Relaxed surfaces of SiPt2 (Fm-3m)

Miller indices refer to the conventional cell with roughly a = 5.7 Å. A slab's termination, or an adsorbate's site, needn't be the most stable one. Unless it was free, the lattice is the bulk crystal's, which may come from another functional.

A (111) slab (10 Pt and 5 Si atoms), relaxed in r2SCAN:
15
Lattice="4.0281 0 0 -2.014 3.4884 0 0 0 29.0202" pbc="T T F"
Pt 2.014 1.163 7.354
Si 0 0 7.867
Pt 0 2.326 8.793
Pt 0 0 10.4
Si 0 2.326 11.212
Pt 2.014 1.163 12.054
Pt 0 2.326 13.69
Si 2.014 1.163 14.51
Pt 0 0 15.33
Pt 2.014 1.163 16.967
Si 0 0 17.808
Pt 0 2.326 18.62
Pt 0 0 20.227
Si 0 2.326 21.153
Pt 2.014 1.163 21.666

A (100) slab (20 Pt and 10 Si atoms), relaxed in r2SCAN:
30
Lattice="5.6966 0 0 0 5.6966 0 0 0 28.4615" pbc="T T F"
Si 0 0 7.379
Pt 1.455 1.455 8.487
Pt 4.242 1.455 8.487
Pt 1.455 4.242 8.487
Pt 4.242 4.242 8.487
Si 2.848 0 9.844
Si 0 2.848 9.843
Pt 1.426 1.425 11.367
Pt 4.27 1.425 11.367
Pt 1.426 4.271 11.367
Pt 4.27 4.271 11.367
Si 0 0 12.78
Si 2.848 2.848 12.781
Pt 1.424 1.424 14.231
Pt 4.273 1.424 14.231
Pt 1.424 4.272 14.231
Pt 4.273 4.272 14.231
Si 2.848 0 15.68
Si 0 2.848 15.681
Pt 1.426 1.423 17.094
Pt 4.27 1.423 17.094
Pt 1.426 4.274 17.094
Pt 4.27 4.274 17.094
Si 0 0 18.619
Si 2.848 2.848 18.617
Pt 1.455 1.394 19.974
Pt 4.242 1.394 19.974
Pt 1.455 4.303 19.974
Pt 4.242 4.303 19.974
Si 0 2.848 21.082

A (110) slab (16 Pt and 8 Si atoms), relaxed in r2SCAN:
24
Lattice="4.0281 0 0 0 5.6966 0 0 0 28.3183" pbc="T T F"
Si 0 0 7.08
Pt 2.014 1.355 7.208
Pt 2.014 4.341 7.208
Si 2.014 2.848 9.08
Pt 0 1.434 9.163
Pt 0 4.262 9.163
Si 0 0 11.128
Pt 2.014 1.429 11.157
Pt 2.014 4.268 11.157
Pt 0 1.424 13.16
Si 2.014 2.848 13.156
Pt 0 4.272 13.16
Si 0 0 15.162
Pt 2.014 1.424 15.158
Pt 2.014 4.273 15.158
Pt 0 1.419 17.161
Si 2.014 2.848 17.191
Pt 0 4.277 17.161
Si 0 0 19.238
Pt 2.014 1.414 19.155
Pt 2.014 4.283 19.155
Pt 0 1.493 21.11
Pt 0 4.204 21.11
Si 2.014 2.848 21.238

A (331) slab (20 Pt and 10 Si atoms), relaxed in r2SCAN:
30
Lattice="4.0281 0 0 2.014 8.779 0 0 0 26.6354" pbc="T T F"
Pt 2.015 1.127 7.358
Si 2.015 8.586 7.457
Pt 4.03 7.256 7.851
Pt 4.029 4.499 8.538
Si 2.015 3.183 8.625
Pt 4.028 1.796 9.094
Pt 2.014 7.794 9.797
Si 4.028 6.413 10.052
Pt 2.014 5.046 10.393
Pt 2.015 2.295 11.013
Si 4.028 0.909 11.342
Pt 4.028 8.304 11.719
Pt 4.029 5.537 12.342
Si 2.014 4.148 12.646
Pt 4.028 2.761 12.975
Pt 4.028 0.011 13.661
Si 4.028 7.403 13.989
Pt 2.013 6.014 14.293
Pt 2.015 3.247 14.917
Si 4.028 1.863 15.294
Pt 2.014 0.477 15.623
Pt 4.028 6.505 16.242
Si 2.014 5.138 16.583
Pt 4.028 3.758 16.838
Pt 4.028 0.976 17.542
Si 4.028 8.368 18.011
Pt 2.013 7.053 18.098
Pt 2.013 4.296 18.785
Si 4.027 2.965 19.179
Pt 2.013 1.645 19.277
